Relaxed structures: Fm-3m NaI(110) on I-42d CuGaSe2(110)

3 cells of NaI(110) on 2 of CuGaSe2(110), with [1-1-2] along [1-10]; the film is strained by +1.2% and −0.1% in the plane and −0.3% along its normal. The learned potential PET-MAD placed the film on the substrate, for up to three pairs of terminations. DFT then relaxed up to 6 Å on each side of the interface, with the rest of the substrate held and the rest of the film rigid, and the same atoms of each slab alone.

The interface (24 Cu, 24 Ga, 24 I, 24 Na and 48 Se atoms), relaxed in r2SCAN+rVV10:
144
Lattice="4.6083 6.4309 0 -8.9742 6.4309 0 0 0 53.76" pbc="T T F"
Se -3.401 2.473 6.58
Se -5.584 8.904 6.58
Se -7.938 5.701 6.921
Se -1.146 5.7 6.921
Cu -1.494 3.41 7.525
Ga -5.898 6.819 7.5
Ga 0.893 6.819 7.5
Cu -3.676 9.841 7.525
Cu -6.474 9.459 8.721
Cu 0.317 9.459 8.721
Se 0.098 2.423 8.934
Se -4.485 5.522 8.93
Se 2.306 5.522 8.93
Ga -2.25 6.434 8.919
Ga 4.541 6.435 8.919
Se -2.085 8.853 8.934
Ga -1.067 3.226 10.889
Se -7.863 5.647 10.909
Se -1.071 5.647 10.909
Cu -5.586 6.423 10.875
Cu 1.205 6.423 10.875
Se -5.537 8.832 10.865
Se 1.254 8.832 10.865
Ga -3.25 9.657 10.889
Cu 0 0 12.868
Se 0.021 2.399 12.883
Ga -4.487 3.215 12.868
Ga 2.304 3.215 12.868
Se -4.448 5.639 12.853
Se 2.343 5.639 12.853
Cu -2.183 6.431 12.868
Se -2.161 8.83 12.883
Cu -1.091 3.215 14.846
Se -1.07 5.615 14.831
Ga -5.579 6.431 14.846
Ga 1.213 6.431 14.846
Cu -3.274 9.646 14.846
Se -3.253 12.045 14.831
Se -3.356 2.424 14.861
Se -5.539 8.855 14.861
Ga 0 0 16.824
Se 0.039 2.424 16.809
Cu -4.487 3.215 16.824
Cu 2.304 3.215 16.824
Se -4.466 5.615 16.839
Se 2.326 5.615 16.839
Ga -2.183 6.431 16.824
Se -2.144 8.855 16.809
Ga -1.091 3.215 18.802
Se -7.843 5.639 18.817
Se -1.052 5.639 18.817
Cu -5.579 6.431 18.802
Cu 1.213 6.431 18.802
Se -5.557 8.83 18.787
Se 1.234 8.83 18.787
Ga -3.274 9.646 18.802
Cu 0 0 20.78
Se 0.021 2.399 20.795
Ga -4.487 3.215 20.78
Ga 2.304 3.215 20.78
Se -4.448 5.639 20.765
Se 2.343 5.639 20.765
Cu -2.183 6.431 20.78
Se -2.161 8.83 20.795
Se -1.07 5.615 22.742
Se -3.253 12.045 22.742
Se -3.356 2.424 22.773
Cu -1.091 3.215 22.758
Ga -5.579 6.431 22.758
Ga 1.213 6.431 22.758
Se -5.539 8.855 22.773
Cu -3.274 9.646 22.758
Se 0.048 2.442 24.697
Cu -4.502 3.235 24.724
Ga -2.172 6.442 24.726
Ga -8.957 6.45 24.732
Se -2.143 8.86 24.674
Se -4.456 5.628 24.774
Se 2.34 5.619 24.767
Cu -6.652 9.645 24.769
Ga -1.131 3.22 26.671
Se -7.744 5.66 26.691
Se -1.026 5.651 26.711
Se -5.536 8.799 26.731
Se 1.204 8.821 26.682
Ga -3.251 9.664 26.672
Cu 1.298 6.423 26.793
Cu -5.394 6.402 26.869
Cu -2.694 6.578 28.091
Cu 4.21 6.577 28.095
Ga 2.111 3.318 28.518
Ga -4.551 3.299 28.601
Se -0.11 2.424 28.673
Se -2.204 8.846 28.652
Se 2.237 5.638 28.842
Se -4.615 5.641 29.009
I -3.169 2.55 30.93
Na -6.78 5.515 31.215
I -6.56 8.802 31.234
Na -2.731 5.976 31.36
Na 1.987 5.806 31.598
I -2.507 8.985 32.072
Na -0.117 2.529 33.49
I -0.306 5.634 33.592
I -4.668 12.298 33.592
I -4.783 5.75 33.766
Na -0.149 8.986 33.824
Na -4.76 8.977 33.923
I -2.474 2.522 35.891
Na 2.031 5.772 35.939
Na -7.039 5.734 35.966
Na -2.505 5.767 35.971
I -7.031 8.997 35.961
I -2.445 8.968 36.135
Na -0.271 2.541 38.239
I -4.758 5.756 38.239
I -0.231 5.756 38.239
Na -4.718 8.972 38.239
Na -0.191 8.972 38.239
I -4.678 12.187 38.239
I -2.535 2.541 40.489
Na -7.022 5.756 40.489
Na -2.495 5.756 40.489
Na 2.033 5.756 40.489
I -6.982 8.972 40.489
I -2.454 8.972 40.489
Na -0.271 2.541 42.738
I -4.758 5.756 42.738
I -0.231 5.756 42.738
Na -4.718 8.972 42.738
Na -0.191 8.972 42.738
I -4.678 12.187 42.738
I -2.535 2.543 44.951
I -6.981 8.974 44.951
I -2.454 8.974 44.951
Na -7.024 5.763 45.081
Na -2.496 5.763 45.081
Na 2.031 5.763 45.081
Na -0.269 2.546 47.002
Na -4.716 8.977 47.002
Na -0.188 8.977 47.002
I -4.763 5.761 47.257
I -0.235 5.761 47.257
I -4.682 12.192 47.257

The strained slab of Fm-3m NaI(110) alone (24 I and 24 Na atoms), relaxed in r2SCAN+rVV10:
48
Lattice="4.6083 6.4309 0 -8.9742 6.4309 0 0 0 28.8" pbc="T T F"
I -2.518 2.561 6.512
I -6.965 8.992 6.512
I -2.437 8.992 6.512
Na -7.009 5.778 6.786
Na -2.482 5.778 6.786
Na 2.046 5.778 6.786
Na -0.254 2.56 8.682
Na -4.701 8.991 8.682
Na -0.173 8.991 8.682
I -4.744 5.776 8.839
I -0.216 5.776 8.839
I -4.663 12.207 8.839
I -2.519 2.56 11.022
I -6.965 8.99 11.022
I -2.438 8.99 11.022
Na -7.007 5.774 11.072
Na -2.479 5.774 11.072
Na 2.048 5.774 11.072
Na -0.254 2.56 13.27
I -4.742 5.776 13.27
I -0.214 5.776 13.27
Na -4.701 8.991 13.27
Na -0.174 8.991 13.27
I -4.661 12.207 13.27
I -2.518 2.56 15.519
Na -7.005 5.776 15.519
Na -2.478 5.776 15.519
Na 2.05 5.776 15.519
I -6.965 8.991 15.519
I -2.437 8.991 15.519
Na -0.254 2.56 17.768
I -4.742 5.776 17.768
I -0.214 5.776 17.768
Na -4.701 8.991 17.768
Na -0.174 8.991 17.768
I -4.661 12.207 17.768
I -2.518 2.563 19.982
I -6.964 8.993 19.982
I -2.437 8.993 19.982
Na -7.007 5.782 20.111
Na -2.479 5.782 20.111
Na 2.048 5.782 20.111
Na -0.252 2.565 22.032
Na -4.699 8.996 22.032
Na -0.171 8.996 22.032
I -4.746 5.78 22.288
I -0.218 5.78 22.288
I -4.665 12.211 22.288
